Relaxed surfaces of Hf6Zr3N (Cmc21)

Miller indices refer to the conventional cell with roughly a = 9.7 Å, b = 16.7 Å, c = 5.1 Å. A slab's termination, or an adsorbate's site, needn't be the most stable one. Unless it was free, the lattice is the bulk crystal's, which may come from another functional.

A (061) slab with H added as an adsorbate (1 H, 48 Hf, 8 N and 24 Zr atoms), relaxed in r2SCAN with the first 40 atoms held:
81
Lattice="9.7248 0 0 -4.8624 17.4859 0 0 0 23.7987" pbc="T T F"
N 0 3.039 7.002
Hf 0 1.085 7.267
Zr 4.862 7.142 7.297
Zr -1.598 7.153 7.321
Zr 1.598 7.153 7.321
Hf 0 12.971 7.338
N 0 17.254 7.341
Hf 3.29 1.232 7.374
Hf 6.434 1.232 7.374
Hf -3.231 12.918 7.398
Hf 3.231 12.918 7.398
Hf 4.862 3.916 7.741
Hf 1.642 4.002 7.71
Hf 8.083 4.002 7.71
Hf 0 9.77 7.725
Zr -1.56 15.611 7.744
Zr 1.56 15.611 7.744
Hf 3.285 9.732 7.783
Hf 6.44 9.732 7.783
Zr 4.862 15.46 7.777
N 0 7.805 8.698
Hf 0 5.813 9.677
Hf 3.264 5.77 9.705
Hf 6.461 5.77 9.705
Zr -1.599 11.626 9.691
Zr 1.599 11.626 9.691
Zr 4.862 11.665 9.684
Hf 0 17.449 9.656
Hf -3.254 17.473 9.708
Hf 3.254 17.473 9.708
N 4.862 4.24 9.893
Zr 3.264 2.652 10.116
Zr 6.461 2.652 10.116
Hf -1.598 8.477 10.086
Hf 1.598 8.477 10.086
Hf 4.862 8.477 10.137
Hf -3.254 14.333 10.122
Hf 0 14.276 10.131
Hf 3.254 14.333 10.122
Zr 0 2.667 10.153
N 0.003 12.292 11.169
Hf 4.856 4.465 12.1
Hf 0.001 10.284 12.149
Zr -1.59 16.108 12.145
Zr 1.59 16.099 12.148
Zr 4.866 16.126 12.136
Hf 8.096 4.44 12.186
Hf 1.617 4.451 12.193
Hf 6.479 10.245 12.178
Hf 3.263 10.265 12.158
N 4.868 8.747 12.365
Hf 4.871 12.957 12.545
Hf 1.597 1.299 12.611
Hf 4.863 1.29 12.581
Hf 8.128 1.292 12.61
Zr -0.017 7.122 12.642
Zr 3.258 7.139 12.579
Zr 6.448 7.122 12.603
Hf 1.589 12.929 12.601
Hf -1.588 12.952 12.575
N 0 16.804 13.588
Zr -0.005 3.205 14.492
Zr 3.207 3.183 14.494
Zr 6.502 3.182 14.486
Hf -1.542 9.015 14.535
Hf 4.804 9.022 14.53
Hf 1.632 9.079 14.546
Hf -3.324 14.785 14.511
Hf 3.331 14.785 14.509
Hf -0.008 14.826 14.55
Hf 1.627 5.832 14.902
Hf 4.84 5.792 14.885
Hf 8.087 5.803 14.905
Zr 6.473 11.679 14.912
N 4.867 13.254 14.891
Hf -1.585 17.446 14.909
Hf 1.586 17.444 14.908
Hf 4.863 17.451 14.881
Zr -0.019 11.605 14.996
Zr 3.343 11.643 14.977
H 3.233 9.669 15.762

A (061) slab with H added as an adsorbate (1 H, 48 Hf, 8 N and 24 Zr atoms), relaxed in r2SCAN with the first 40 atoms held:
81
Lattice="9.7248 0 0 -4.8624 17.4859 0 0 0 23.7987" pbc="T T F"
N 0 3.039 7.002
Hf 0 1.085 7.267
Zr 4.862 7.142 7.297
Zr -1.598 7.153 7.321
Zr 1.598 7.153 7.321
Hf 0 12.971 7.338
N 0 17.254 7.341
Hf 3.29 1.232 7.374
Hf 6.434 1.232 7.374
Hf -3.231 12.918 7.398
Hf 3.231 12.918 7.398
Hf 4.862 3.916 7.741
Hf 1.642 4.002 7.71
Hf 8.083 4.002 7.71
Hf 0 9.77 7.725
Zr -1.56 15.611 7.744
Zr 1.56 15.611 7.744
Hf 3.285 9.732 7.783
Hf 6.44 9.732 7.783
Zr 4.862 15.46 7.777
N 0 7.805 8.698
Hf 0 5.813 9.677
Hf 3.264 5.77 9.705
Hf 6.461 5.77 9.705
Zr -1.599 11.626 9.691
Zr 1.599 11.626 9.691
Zr 4.862 11.665 9.684
Hf 0 17.449 9.656
Hf -3.254 17.473 9.708
Hf 3.254 17.473 9.708
N 4.862 4.24 9.893
Zr 3.264 2.652 10.116
Zr 6.461 2.652 10.116
Hf -1.598 8.477 10.086
Hf 1.598 8.477 10.086
Hf 4.862 8.477 10.137
Hf -3.254 14.333 10.122
Hf 0 14.276 10.131
Hf 3.254 14.333 10.122
Zr 0 2.667 10.153
N 0.004 12.295 11.17
Hf 4.861 4.458 12.102
Hf 0.004 10.291 12.147
Zr -1.589 16.107 12.144
Zr 4.862 16.126 12.143
Hf 1.621 4.442 12.191
Hf 8.101 4.441 12.192
Hf 6.476 10.249 12.173
Hf 3.25 10.25 12.172
Zr 1.584 16.09 12.151
N 4.863 8.743 12.355
Hf 4.866 12.953 12.536
Hf 1.604 1.3 12.597
Hf 4.862 1.287 12.577
Hf 8.126 1.285 12.615
Zr -0.001 7.127 12.635
Zr 3.27 7.127 12.594
Zr 6.452 7.123 12.597
Hf -1.586 12.942 12.585
Hf 1.594 12.944 12.588
N -0.004 16.806 13.597
Zr 0.001 3.197 14.488
Zr 3.203 3.171 14.494
Zr 6.505 3.173 14.491
Hf -1.562 9.033 14.51
Hf 1.562 9.032 14.512
Hf 4.867 9.013 14.513
Hf -3.314 14.792 14.499
Hf -0.042 14.8 14.538
Hf 3.346 14.785 14.553
Hf 1.628 5.809 14.904
Hf 4.857 5.78 14.89
Hf 8.092 5.808 14.907
Zr 3.286 11.679 14.934
Zr 6.448 11.682 14.932
N 4.869 13.264 14.888
Hf -1.582 17.439 14.92
Hf 1.585 17.429 14.892
Hf -4.859 17.472 14.874
Zr 0.004 11.588 15.028
H 3.259 16.525 15.796

A (061) slab with N added as an adsorbate (48 Hf, 9 N and 24 Zr atoms), relaxed in r2SCAN with the first 40 atoms held:
81
Lattice="9.7248 0 0 -4.8624 17.4859 0 0 0 23.7987" pbc="T T F"
N 0 3.039 7.002
Hf 0 1.085 7.267
Zr 4.862 7.142 7.297
Zr -1.598 7.153 7.321
Zr 1.598 7.153 7.321
Hf 0 12.971 7.338
N 0 17.254 7.341
Hf 3.29 1.232 7.374
Hf 6.434 1.232 7.374
Hf -3.231 12.918 7.398
Hf 3.231 12.918 7.398
Hf 4.862 3.916 7.741
Hf 1.642 4.002 7.71
Hf 8.083 4.002 7.71
Hf 0 9.77 7.725
Zr -1.56 15.611 7.744
Zr 1.56 15.611 7.744
Hf 3.285 9.732 7.783
Hf 6.44 9.732 7.783
Zr 4.862 15.46 7.777
N 0 7.805 8.698
Hf 0 5.813 9.677
Hf 3.264 5.77 9.705
Hf 6.461 5.77 9.705
Zr -1.599 11.626 9.691
Zr 1.599 11.626 9.691
Zr 4.862 11.665 9.684
Hf 0 17.449 9.656
Hf -3.254 17.473 9.708
Hf 3.254 17.473 9.708
N 4.862 4.24 9.893
Zr 3.264 2.652 10.116
Zr 6.461 2.652 10.116
Hf -1.598 8.477 10.086
Hf 1.598 8.477 10.086
Hf 4.862 8.477 10.137
Hf -3.254 14.333 10.122
Hf 0 14.276 10.131
Hf 3.254 14.333 10.122
Zr 0 2.667 10.153
N 0 12.301 11.162
Hf 4.862 4.46 12.108
Hf 0 10.298 12.13
Zr -1.591 16.101 12.147
Zr 1.592 16.101 12.147
Zr 4.861 16.123 12.134
Hf 1.62 4.446 12.201
Hf 8.105 4.447 12.201
Hf 3.255 10.256 12.176
Hf 6.47 10.256 12.177
N 4.862 8.742 12.371
Hf 4.861 12.947 12.538
Hf 1.603 1.297 12.615
Hf 4.863 1.284 12.582
Hf 8.122 1.298 12.615
Zr 3.279 7.117 12.6
Zr 6.445 7.117 12.601
Zr -0.001 7.151 12.57
Hf -1.591 12.938 12.589
Hf 1.592 12.938 12.589
N 0.001 16.797 13.587
Zr -0.001 3.197 14.502
Zr 3.25 3.172 14.494
Zr 6.474 3.172 14.494
Hf 1.506 8.962 14.55
Hf 4.86 9 14.534
Hf -3.33 14.78 14.507
Hf 3.332 14.779 14.51
Hf -1.505 8.964 14.55
Hf 0 14.818 14.552
Hf 4.861 5.785 14.905
Hf -1.576 5.856 14.936
Hf 1.575 5.855 14.936
Zr 3.291 11.665 14.944
Zr 6.434 11.667 14.944
N 4.863 13.25 14.892
Hf -1.584 17.436 14.91
Hf 1.587 17.436 14.909
Hf 4.863 17.442 14.879
N 0 7.379 14.967
Zr 0.002 11.584 14.987

A (061) slab with N added as an adsorbate (48 Hf, 9 N and 24 Zr atoms), relaxed in r2SCAN with the first 40 atoms held:
81
Lattice="9.7248 0 0 -4.8624 17.4859 0 0 0 23.7987" pbc="T T F"
Zr 0 11.61 6.299
Hf 0 -0.001 6.439
Hf 1.628 5.836 6.417
Hf 4.862 5.801 6.421
Hf 8.097 5.836 6.417
Zr 3.274 11.695 6.373
Zr 6.451 11.695 6.373
N 4.862 13.278 6.395
Hf -1.592 17.455 6.399
Hf 1.592 17.455 6.399
Zr 0 3.229 6.83
Zr 3.209 3.204 6.825
Zr 6.516 3.204 6.825
Hf 4.862 9.026 6.799
Hf -1.565 9.055 6.805
Hf 1.565 9.055 6.805
Hf -3.326 14.807 6.789
Hf 0 14.825 6.77
Hf 3.326 14.807 6.789
N 0 16.81 7.714
Hf 1.609 1.342 8.728
Hf 4.862 1.286 8.72
Hf 8.116 1.342 8.728
Zr 3.264 7.147 8.734
Zr 6.461 7.147 8.734
Zr 0 7.162 8.698
Hf 4.862 12.973 8.714
Hf -1.598 12.973 8.765
Hf 1.598 12.973 8.765
N 4.862 8.735 8.957
Hf 1.609 4.482 9.143
Hf 8.116 4.482 9.143
Hf 3.264 10.266 9.146
Hf 6.461 10.266 9.146
Hf 4.862 4.459 9.195
Hf 0 10.309 9.173
Zr -1.599 16.121 9.159
Zr 1.599 16.121 9.159
Zr 4.862 16.16 9.167
N 0 12.301 10.153
Hf 4.862 8.467 11.146
Zr 0 2.69 11.226
Zr 3.254 2.683 11.206
Zr 6.471 2.683 11.206
Hf -1.593 8.506 11.229
Hf 1.593 8.506 11.229
Hf -3.259 14.334 11.206
Hf 0 14.294 11.164
Hf 3.259 14.334 11.206
N 4.862 4.262 11.413
Hf 3.285 5.828 11.63
Hf 6.44 5.828 11.63
Zr 4.862 11.659 11.595
Hf 0 17.444 11.603
Hf 0 5.813 11.653
Zr -1.584 11.655 11.657
Zr 1.584 11.655 11.657
Hf -3.255 17.473 11.662
Hf 3.255 17.473 11.662
N 0 7.822 12.598
Zr 4.862 15.468 13.547
Hf 4.862 3.934 13.572
Hf 1.648 4.03 13.611
Hf 8.077 4.03 13.611
Hf 0 9.783 13.615
Hf 3.34 9.804 13.567
Hf 6.385 9.804 13.567
Zr -1.545 15.623 13.562
Zr 1.545 15.623 13.562
Hf 3.302 1.248 13.925
Hf 6.423 1.248 13.925
Zr -1.585 7.172 13.993
Zr 1.585 7.172 13.993
Zr 4.862 7.155 14
N 4.862 11.373 13.98
Hf -3.283 12.887 13.974
Hf 3.283 12.887 13.974
Hf 0 12.998 13.981
N 0 17.269 13.951
Hf 0 1.096 14.08
N 0 3.054 14.297

A (061) slab with N added as an adsorbate (48 Hf, 9 N and 24 Zr atoms), relaxed in r2SCAN with the first 40 atoms held:
81
Lattice="9.7248 0 0 -4.8624 17.4859 0 0 0 23.7987" pbc="T T F"
N 0 3.039 7.002
Hf 0 1.085 7.267
Zr 4.862 7.142 7.297
Zr -1.598 7.153 7.321
Zr 1.598 7.153 7.321
Hf 0 12.971 7.338
N 0 17.254 7.341
Hf 3.29 1.232 7.374
Hf 6.434 1.232 7.374
Hf -3.231 12.918 7.398
Hf 3.231 12.918 7.398
Hf 4.862 3.916 7.741
Hf 1.642 4.002 7.71
Hf 8.083 4.002 7.71
Hf 0 9.77 7.725
Zr -1.56 15.611 7.744
Zr 1.56 15.611 7.744
Hf 3.285 9.732 7.783
Hf 6.44 9.732 7.783
Zr 4.862 15.46 7.777
N 0 7.805 8.698
Hf 0 5.813 9.677
Hf 3.264 5.77 9.705
Hf 6.461 5.77 9.705
Zr -1.599 11.626 9.691
Zr 1.599 11.626 9.691
Zr 4.862 11.665 9.684
Hf 0 17.449 9.656
Hf -3.254 17.473 9.708
Hf 3.254 17.473 9.708
N 4.862 4.24 9.893
Zr 3.264 2.652 10.116
Zr 6.461 2.652 10.116
Hf -1.598 8.477 10.086
Hf 1.598 8.477 10.086
Hf 4.862 8.477 10.137
Hf -3.254 14.333 10.122
Hf 0 14.276 10.131
Hf 3.254 14.333 10.122
Zr 0 2.667 10.153
N 0 12.299 11.17
Hf 4.857 4.458 12.104
Hf 0.004 10.295 12.149
Zr 1.59 16.115 12.147
Zr 4.863 16.134 12.144
Hf 1.626 4.447 12.201
Hf 8.103 4.466 12.177
Hf 6.477 10.25 12.17
Hf 3.249 10.253 12.17
Zr -1.595 16.099 12.158
N 4.862 8.745 12.355
Hf 4.87 12.954 12.542
Hf 1.619 1.291 12.606
Hf 4.858 1.279 12.592
Hf 8.124 1.32 12.579
Zr 0.005 7.134 12.633
Zr 3.271 7.125 12.592
Zr 6.449 7.124 12.6
Hf -1.587 12.939 12.595
Hf 1.589 12.947 12.59
N 0.004 16.788 13.607
Zr -0.065 3.13 14.525
Zr 6.587 3.124 14.533
Zr 3.189 3.18 14.526
Hf -1.56 9.035 14.512
Hf 1.563 9.034 14.516
Hf 4.861 9.012 14.513
Hf -3.323 14.773 14.519
Hf 3.331 14.779 14.496
Hf 0.009 14.819 14.557
Hf 6.493 0.028 14.882
Hf 9.694 0.014 14.896
N 8.117 1.487 14.932
Hf 1.634 5.814 14.914
Hf 4.852 5.781 14.885
Hf 8.107 5.812 14.895
Zr 3.283 11.676 14.932
Zr 6.439 11.669 14.934
N 4.861 13.253 14.894
Hf -1.578 17.436 14.915
Zr 0 11.588 15.024

A (061) slab (48 Hf, 8 N and 24 Zr atoms), relaxed in r2SCAN with the first 40 atoms held:
80
Lattice="9.7248 0 0 -4.8624 17.4859 0 0 0 23.7987" pbc="T T F"
Zr 0 11.61 6.299
Hf 0 -0.001 6.439
Hf 1.628 5.836 6.417
Hf 4.862 5.801 6.421
Hf 8.097 5.836 6.417
Zr 3.274 11.695 6.373
Zr 6.451 11.695 6.373
N 4.862 13.278 6.395
Hf -1.592 17.455 6.399
Hf 1.592 17.455 6.399
Zr 0 3.229 6.83
Zr 3.209 3.204 6.825
Zr 6.516 3.204 6.825
Hf 4.862 9.026 6.799
Hf -1.565 9.055 6.805
Hf 1.565 9.055 6.805
Hf -3.326 14.807 6.789
Hf 0 14.825 6.77
Hf 3.326 14.807 6.789
N 0 16.81 7.714
Hf 1.609 1.342 8.728
Hf 4.862 1.286 8.72
Hf 8.116 1.342 8.728
Zr 3.264 7.147 8.734
Zr 6.461 7.147 8.734
Zr 0 7.162 8.698
Hf 4.862 12.973 8.714
Hf -1.598 12.973 8.765
Hf 1.598 12.973 8.765
N 4.862 8.735 8.957
Hf 1.609 4.482 9.143
Hf 8.116 4.482 9.143
Hf 3.264 10.266 9.146
Hf 6.461 10.266 9.146
Hf 4.862 4.459 9.195
Hf 0 10.309 9.173
Zr -1.599 16.121 9.159
Zr 1.599 16.121 9.159
Zr 4.862 16.16 9.167
N 0 12.301 10.153
Zr 0 2.689 11.227
Zr 3.258 2.683 11.203
Zr 6.467 2.683 11.203
Hf -1.595 8.505 11.219
Hf 1.595 8.505 11.219
Hf 4.862 8.484 11.154
Hf -3.25 14.346 11.2
Hf 0 14.29 11.166
Hf 3.25 14.346 11.2
N 4.862 4.265 11.412
Hf 3.288 5.835 11.627
Hf 6.437 5.835 11.627
Zr -1.588 11.643 11.645
Zr 1.588 11.643 11.645
Zr 4.862 11.7 11.631
Hf 0 17.439 11.599
Hf 0 5.811 11.653
Hf -3.26 17.479 11.665
Hf 3.26 17.479 11.665
N 0 7.813 12.586
Hf 3.288 9.745 13.518
Hf 6.436 9.745 13.518
Hf 4.862 3.943 13.57
Hf 1.648 4.029 13.607
Hf 8.077 4.029 13.607
Hf 0 9.776 13.588
Zr 4.862 15.456 13.553
Zr -1.555 15.625 13.566
Zr 1.555 15.625 13.566
Hf 3.302 1.249 13.92
Hf 6.423 1.249 13.92
Hf -3.232 12.926 13.927
Hf 3.232 12.926 13.927
N 0 17.264 13.947
Zr -1.593 7.176 13.988
Zr 1.593 7.176 13.988
Zr 4.862 7.167 14.022
Hf 0 12.985 13.971
Hf 0 1.095 14.082
N 0 3.055 14.287

A (331) slab with CO added as an adsorbate (1 C, 48 Hf, 8 N, 1 O and 24 Zr atoms), relaxed in r2SCAN with the first 40 atoms held:
82
Lattice="9.6735 0 0 4.7853 17.5072 0 0 0 23.8374" pbc="T T F"
N 7.212 12.847 6.929
Hf 7.226 2.892 7.327
N 2.331 4.562 7.349
Hf 7.174 14.792 7.253
Zr 3.968 2.996 7.355
Hf 10.46 3.019 7.398
Hf 5.624 8.741 7.39
Hf 8.773 8.76 7.388
Zr 12.056 8.82 7.397
Zr 10.46 14.682 7.409
Hf 13.618 14.676 7.443
Zr 8.782 0.34 7.724
Hf 3.867 6.091 7.748
Zr 7.21 6.088 7.708
Zr 5.541 11.892 7.676
Hf 8.821 11.915 7.736
Hf 5.629 0.328 7.765
Hf 2.392 0.398 7.765
Hf 10.497 6.117 7.785
Hf 12.006 12.024 7.769
N 7.209 8.105 8.708
Zr 2.384 4.27 9.717
Hf 8.788 4.267 9.748
Hf 3.956 10.139 9.729
Hf 7.182 10.084 9.714
Zr 10.438 10.148 9.73
Hf 5.58 15.962 9.739
Hf 12.012 15.965 9.71
Hf 5.622 4.267 9.756
Zr 8.776 15.96 9.75
N 2.361 0.016 9.923
Hf 0.782 1.563 10.137
Hf 3.949 1.555 10.132
Hf 2.344 7.444 10.135
Zr 5.58 7.408 10.118
Hf 8.776 7.419 10.122
Zr 3.918 13.273 10.109
Hf 10.4 13.27 10.117
Zr 7.187 1.59 10.152
Hf 7.174 13.253 10.171
N 7.214 3.618 11.188
Hf 7.204 5.612 12.18
Hf 3.967 5.67 12.234
Zr 10.414 5.718 12.206
Hf 5.577 11.489 12.219
Zr 8.777 11.506 12.235
Hf 12.011 11.48 12.213
Zr 7.152 17.297 12.163
Hf 10.418 17.273 12.223
Hf 13.574 17.306 12.227
N 7.14 13.054 12.372
Zr 5.617 2.947 12.648
Hf 8.783 2.935 12.635
Hf 2.315 3.01 12.635
Hf 7.184 8.735 12.59
Zr 3.912 8.837 12.596
Hf 10.38 8.85 12.617
Hf 5.568 14.602 12.606
Hf 8.697 14.61 12.642
Zr 11.957 14.584 12.59
N 11.996 16.587 13.608
Hf 2.356 6.978 14.544
Hf 5.611 6.997 14.52
Hf 3.871 12.763 14.515
Hf 10.445 12.758 14.543
Zr 0.821 1.079 14.594
Hf 3.977 1.074 14.576
Zr 8.744 7.019 14.631
Zr 7.142 12.782 14.609
Hf 7.092 1.067 14.685
Hf 10.391 4.362 14.882
N 7.125 8.584 14.938
Hf 5.575 10.091 14.913
Hf 8.704 10.101 14.929
Hf 13.54 15.919 14.924
Hf 7.175 4.246 15.018
Zr 3.893 4.306 15.043
Zr 11.968 10.153 14.995
Zr 10.375 15.903 14.971
Hf 7.082 15.976 14.978
C 5.452 2.68 15.122
O 6.636 2.58 16.073

A (331) slab with CO added as an adsorbate (1 C, 48 Hf, 8 N, 1 O and 24 Zr atoms), relaxed in r2SCAN with the first 40 atoms held:
82
Lattice="9.6735 0 0 4.7853 17.5072 0 0 0 23.8374" pbc="T T F"
N 7.212 12.847 6.929
Hf 7.226 2.892 7.327
N 2.331 4.562 7.349
Hf 7.174 14.792 7.253
Zr 3.968 2.996 7.355
Hf 10.46 3.019 7.398
Hf 5.624 8.741 7.39
Hf 8.773 8.76 7.388
Zr 12.056 8.82 7.397
Zr 10.46 14.682 7.409
Hf 13.618 14.676 7.443
Zr 8.782 0.34 7.724
Hf 3.867 6.091 7.748
Zr 7.21 6.088 7.708
Zr 5.541 11.892 7.676
Hf 8.821 11.915 7.736
Hf 5.629 0.328 7.765
Hf 2.392 0.398 7.765
Hf 10.497 6.117 7.785
Hf 12.006 12.024 7.769
N 7.209 8.105 8.708
Zr 2.384 4.27 9.717
Hf 8.788 4.267 9.748
Hf 3.956 10.139 9.729
Hf 7.182 10.084 9.714
Zr 10.438 10.148 9.73
Hf 5.58 15.962 9.739
Hf 12.012 15.965 9.71
Hf 5.622 4.267 9.756
Zr 8.776 15.96 9.75
N 2.361 0.016 9.923
Hf 0.782 1.563 10.137
Hf 3.949 1.555 10.132
Hf 2.344 7.444 10.135
Zr 5.58 7.408 10.118
Hf 8.776 7.419 10.122
Zr 3.918 13.273 10.109
Hf 10.4 13.27 10.117
Zr 7.187 1.59 10.152
Hf 7.174 13.253 10.171
N 7.212 3.625 11.166
Hf 7.205 5.607 12.172
Hf 3.954 5.674 12.217
Zr 10.432 5.693 12.196
Hf 5.597 11.443 12.198
Hf 12.007 11.471 12.21
Zr 7.162 17.304 12.169
Hf 10.385 17.325 12.235
Hf 13.585 17.31 12.233
Zr 8.776 11.483 12.268
N 7.136 13.033 12.41
Hf 8.77 2.942 12.611
Hf 2.336 3.006 12.635
Zr 5.587 2.984 12.626
Hf 7.185 8.731 12.592
Zr 3.908 8.824 12.606
Hf 10.389 8.811 12.616
Hf 5.572 14.584 12.646
Zr 11.939 14.619 12.624
Hf 8.701 14.607 12.657
N 11.974 16.65 13.603
Hf 5.629 6.939 14.536
Hf 3.913 12.73 14.54
Hf 3.975 1.128 14.56
Hf 7.17 1.11 14.59
Zr 0.739 1.152 14.565
Hf 2.379 6.918 14.556
Zr 8.723 6.953 14.623
Hf 10.493 12.735 14.563
Zr 7.101 12.783 14.68
Hf 10.384 4.313 14.9
N 7.134 8.524 14.944
Hf 5.581 10.033 14.888
Hf 8.721 10.034 14.936
Zr 3.929 4.316 14.996
Hf 7.202 4.299 14.958
Zr 11.949 10.096 14.992
Hf 13.497 15.932 14.963
Hf 7.043 15.964 15.018
Zr 10.356 16.005 14.985
C 5.394 14.345 15.102
O 6.555 14.28 16.075

A (331) slab with CO added as an adsorbate (1 C, 48 Hf, 8 N, 1 O and 24 Zr atoms), relaxed in r2SCAN with the first 40 atoms held:
82
Lattice="9.6735 0 0 4.7853 17.5072 0 0 0 23.8374" pbc="T T F"
Zr 3.938 4.276 6.393
Hf 7.191 4.281 6.401
N 7.136 8.544 6.389
Hf 5.577 10.064 6.42
Hf 8.729 10.059 6.404
Zr 11.977 10.114 6.397
Zr 10.389 15.942 6.35
Hf 13.566 15.933 6.413
Hf 7.13 15.97 6.37
Hf 10.394 4.266 6.456
Zr 8.716 6.945 6.742
Zr 7.157 12.748 6.741
Hf 3.96 1.045 6.79
Zr 0.783 1.055 6.77
Hf 7.19 1.074 6.768
Hf 2.372 6.894 6.805
Hf 5.625 6.947 6.805
Hf 3.875 12.732 6.832
Hf 10.449 12.744 6.809
N 11.992 16.611 7.736
Hf 2.344 2.954 8.744
Hf 7.174 8.763 8.708
Hf 5.568 14.58 8.742
Hf 8.734 14.572 8.747
Zr 11.972 14.607 8.728
Zr 5.58 2.918 8.762
Hf 8.776 2.929 8.757
Zr 3.918 8.783 8.77
Hf 10.4 8.78 8.763
N 7.147 13.033 8.957
Zr 10.438 5.658 9.15
Hf 5.58 11.472 9.141
Zr 8.776 11.47 9.129
Hf 10.407 17.285 9.123
Hf 13.574 17.285 9.131
Hf 3.956 5.649 9.151
Hf 7.182 5.594 9.166
Hf 12.012 11.475 9.169
Zr 7.169 17.287 9.163
N 7.209 3.615 10.171
Hf 7.134 13.253 11.147
Hf 3.974 1.542 11.244
Hf 0.79 1.593 11.193
Zr 7.21 1.584 11.202
Hf 2.359 7.417 11.222
Zr 5.597 7.379 11.228
Hf 8.757 7.401 11.211
Hf 10.407 13.237 11.245
Zr 3.908 13.238 11.256
N 2.341 0.029 11.459
Hf 5.639 4.241 11.634
Zr 2.405 4.261 11.577
Hf 8.779 4.261 11.624
Zr 10.441 10.058 11.639
Zr 8.764 15.922 11.641
Hf 3.969 10.076 11.656
Hf 7.18 10.106 11.704
Hf 11.997 15.941 11.699
Hf 5.555 15.964 11.664
N 7.206 8.103 12.627
N 7.172 12.486 13.176
Hf 10.504 6.103 13.548
Hf 11.986 11.94 13.533
Hf 2.413 0.295 13.607
Hf 5.654 0.337 13.601
Hf 3.875 6.064 13.591
Hf 9.045 11.885 13.622
Zr 7.218 6.091 13.652
Zr 5.314 11.849 13.71
Zr 8.863 0.333 13.752
Hf 10.473 3.034 13.91
Hf 7.181 14.512 13.934
Hf 7.222 2.923 14.017
Zr 3.977 2.999 14.004
N 2.342 4.549 13.973
Hf 5.623 8.696 13.976
Hf 8.775 8.718 13.981
Zr 12.056 8.771 13.989
Zr 10.445 14.559 14.009
Hf 4.008 14.664 14.029
C 5.726 16.206 14.13
O 4.567 16.336 15.089

A (061) slab with CO added as an adsorbate (1 C, 48 Hf, 8 N, 1 O and 24 Zr atoms), relaxed in r2SCAN with the first 40 atoms held:
82
Lattice="9.7248 0 0 -4.8624 17.4859 0 0 0 23.7987" pbc="T T F"
N 0 3.039 7.002
Hf 0 1.085 7.267
Zr 4.862 7.142 7.297
Zr -1.598 7.153 7.321
Zr 1.598 7.153 7.321
Hf 0 12.971 7.338
N 0 17.254 7.341
Hf 3.29 1.232 7.374
Hf 6.434 1.232 7.374
Hf -3.231 12.918 7.398
Hf 3.231 12.918 7.398
Hf 4.862 3.916 7.741
Hf 1.642 4.002 7.71
Hf 8.083 4.002 7.71
Hf 0 9.77 7.725
Zr -1.56 15.611 7.744
Zr 1.56 15.611 7.744
Hf 3.285 9.732 7.783
Hf 6.44 9.732 7.783
Zr 4.862 15.46 7.777
N 0 7.805 8.698
Hf 0 5.813 9.677
Hf 3.264 5.77 9.705
Hf 6.461 5.77 9.705
Zr -1.599 11.626 9.691
Zr 1.599 11.626 9.691
Zr 4.862 11.665 9.684
Hf 0 17.449 9.656
Hf -3.254 17.473 9.708
Hf 3.254 17.473 9.708
N 4.862 4.24 9.893
Zr 3.264 2.652 10.116
Zr 6.461 2.652 10.116
Hf -1.598 8.477 10.086
Hf 1.598 8.477 10.086
Hf 4.862 8.477 10.137
Hf -3.254 14.333 10.122
Hf 0 14.276 10.131
Hf 3.254 14.333 10.122
Zr 0 2.667 10.153
N -0.002 12.299 11.16
Hf 4.864 4.459 12.1
Hf 0.004 10.306 12.128
Zr -1.594 16.097 12.142
Zr 1.587 16.097 12.143
Zr 4.865 16.121 12.128
Hf 1.625 4.447 12.204
Hf 8.115 4.441 12.197
Hf 3.251 10.261 12.177
Hf 6.464 10.266 12.161
N 4.852 8.743 12.372
Hf 4.852 12.949 12.534
Hf 1.601 1.301 12.608
Hf 4.858 1.271 12.566
Hf 8.12 1.281 12.599
Zr 3.278 7.12 12.619
Zr 6.449 7.125 12.599
Hf -1.598 12.94 12.586
Hf 1.583 12.945 12.588
Zr 0.019 7.15 12.651
N -0.003 16.795 13.581
Zr -0.016 3.131 14.482
Zr 3.287 3.132 14.492
Zr 6.476 3.133 14.481
Hf -1.557 9.02 14.539
Hf 4.909 9.027 14.526
Hf -3.334 14.78 14.507
Hf -0.003 14.821 14.55
Hf 3.322 14.793 14.505
Hf 1.511 9.011 14.639
Hf 4.863 5.743 14.888
Zr 3.272 11.697 14.932
Zr 6.421 11.685 14.947
N 4.848 13.266 14.892
Hf -1.589 17.431 14.903
Hf 1.579 17.431 14.911
Hf 4.858 17.433 14.872
Hf 1.59 5.832 15.024
Hf 8.073 5.786 14.976
Zr -0.016 11.635 14.988
C -0.123 7.38 15.138
O 1.085 7.541 16.044
